Relaxed crystal structures

Ti3Nb2N6 (P-3m1), relaxed in r2SCAN:
{"group": "P-3m1", "cell": {"a": 3.01, "c": 13.897}, "sites": [["Ti", "1a", 0, 0, 0], ["N", "2d", "1/3", "2/3", 0.0892], ["Ti", "2d", "2/3", "1/3", 0.1756], ["N", "2c", 0, 0, 0.2611], ["Nb", "2d", "1/3", "2/3", 0.359], ["N", "2c", 0, 0, 0.4502]]}

Ti6N7 (P-3m1), relaxed in r2SCAN:
{"group": "P-3m1", "cell": {"a": 2.997, "c": 15.869}, "sites": [["N", "1a", 0, 0, 0], ["Ti", "2d", "1/3", "2/3", 0.0766], ["N", "2d", "2/3", "1/3", 0.1536], ["Ti", "2c", 0, 0, 0.2313], ["N", "2d", "1/3", "2/3", 0.3083], ["Ti", "2d", "2/3", "1/3", 0.3847], ["N", "2c", 0, 0, 0.4567]]}

Ti6N7 (R-3m), no spin, relaxed in r2SCAN:
{"group": "R-3m", "cell": {"a": 2.985, "c": 48.049}, "sites": [["N", "3a", 0, 0, 0], ["Ti", "6c", 0, 0, 0.3585], ["N", "6c", 0, 0, 0.2824], ["Ti", "6c", 0, 0, 0.0769], ["N", "6c", 0, 0, 0.4348], ["Ti", "6c", 0, 0, 0.2052], ["N", "6c", 0, 0, 0.4858]]}

Ti27N28 (P-3m1), relaxed in r2SCAN:
{"group": "P-3m1", "cell": {"a": 2.993, "c": 67.215}, "sites": [["Ti", "1a", 0, 0, 0], ["N", "2d", "1/3", "2/3", 0.0182], ["Ti", "2d", "2/3", "1/3", 0.0364], ["N", "2c", 0, 0, 0.0546], ["Ti", "2d", "1/3", "2/3", 0.0727], ["N", "2d", "2/3", "1/3", 0.0909], ["Ti", "2c", 0, 0, 0.1091], ["N", "2d", "1/3", "2/3", 0.1273], ["Ti", "2d", "2/3", "1/3", 0.1455], ["N", "2c", 0, 0, 0.1636], ["Ti", "2d", "1/3", "2/3", 0.1818], ["N", "2d", "2/3", "1/3", 0.2], ["Ti", "2c", 0, 0, 0.2182], ["N", "2d", "1/3", "2/3", 0.2364], ["Ti", "2d", "2/3", "1/3", 0.2545], ["N", "2c", 0, 0, 0.2727], ["Ti", "2d", "1/3", "2/3", 0.2909], ["N", "2d", "2/3", "1/3", 0.3091], ["Ti", "2c", 0, 0, 0.3272], ["N", "2d", "1/3", "2/3", 0.3455], ["Ti", "2d", "2/3", "1/3", 0.3637], ["N", "2c", 0, 0, 0.3819], ["Ti", "2d", "1/3", "2/3", 0.4], ["N", "2d", "2/3", "1/3", 0.4181], ["Ti", "2c", 0, 0, 0.4365], ["N", "2d", "1/3", "2/3", 0.4547], ["Ti", "2d", "2/3", "1/3", 0.4728], ["N", "2c", 0, 0, 0.4898]]}

Ti4Nb2N7 (P-3m1), relaxed in r2SCAN:
{"group": "P-3m1", "cell": {"a": 3.032, "c": 16.151}, "sites": [["N", "1a", 0, 0, 0], ["Ti", "2d", "1/3", "2/3", 0.0732], ["N", "2d", "2/3", "1/3", 0.1498], ["Ti", "2c", 0, 0, 0.2281], ["N", "2d", "1/3", "2/3", 0.2968], ["Nb", "2d", "2/3", "1/3", 0.3786], ["N", "2c", 0, 0, 0.4573]]}

Ti25N26 (R-3m), relaxed in r2SCAN:
{"group": "R-3m", "cell": {"a": 2.994, "c": 186.889}, "sites": [["Ti", "3a", 0, 0, 0], ["N", "6c", 0, 0, 0.3399], ["Ti", "6c", 0, 0, 0.3203], ["N", "6c", 0, 0, 0.0196], ["Ti", "6c", 0, 0, 0.3595], ["N", "6c", 0, 0, 0.3006], ["Ti", "6c", 0, 0, 0.0392], ["N", "6c", 0, 0, 0.3791], ["Ti", "6c", 0, 0, 0.2811], ["N", "6c", 0, 0, 0.0588], ["Ti", "6c", 0, 0, 0.3987], ["N", "6c", 0, 0, 0.2614], ["Ti", "6c", 0, 0, 0.0784], ["N", "6c", 0, 0, 0.4183], ["Ti", "6c", 0, 0, 0.2418], ["N", "6c", 0, 0, 0.0981], ["Ti", "6c", 0, 0, 0.4379], ["N", "6c", 0, 0, 0.2222], ["Ti", "6c", 0, 0, 0.1177], ["N", "6c", 0, 0, 0.4575], ["Ti", "6c", 0, 0, 0.2026], ["N", "6c", 0, 0, 0.1372], ["Ti", "6c", 0, 0, 0.4772], ["N", "6c", 0, 0, 0.1829], ["Ti", "6c", 0, 0, 0.1569], ["N", "6c", 0, 0, 0.4963]]}

Ti2NbN4 (P-3m1), relaxed in r2SCAN:
{"group": "P-3m1", "cell": {"a": 3.032, "c": 8.694}, "sites": [["Nb", "1a", 0, 0, 0], ["N", "2d", "1/3", "2/3", 0.1561], ["Ti", "2d", "2/3", "1/3", 0.29], ["N", "2c", 0, 0, 0.4208]]}

Ti6N7 (P-3m1), relaxed in r2SCAN:
{"group": "P-3m1", "cell": {"a": 2.977, "c": 16.067}, "sites": [["N", "1a", 0, 0, 0], ["Ti", "2d", "1/3", "2/3", 0.0769], ["N", "2d", "2/3", "1/3", 0.1508], ["Ti", "2c", 0, 0, 0.2321], ["N", "2d", "2/3", "1/3", 0.312], ["Ti", "2d", "1/3", "2/3", 0.3851], ["N", "2c", 0, 0, 0.4575]]}

Ti3N4 (P-3m1), relaxed in r2SCAN:
{"group": "P-3m1", "cell": {"a": 3.005, "c": 8.521}, "sites": [["Ti", "1a", 0, 0, 0], ["N", "2d", "1/3", "2/3", 0.1449], ["Ti", "2d", "2/3", "1/3", 0.2853], ["N", "2c", 0, 0, 0.4194]]}
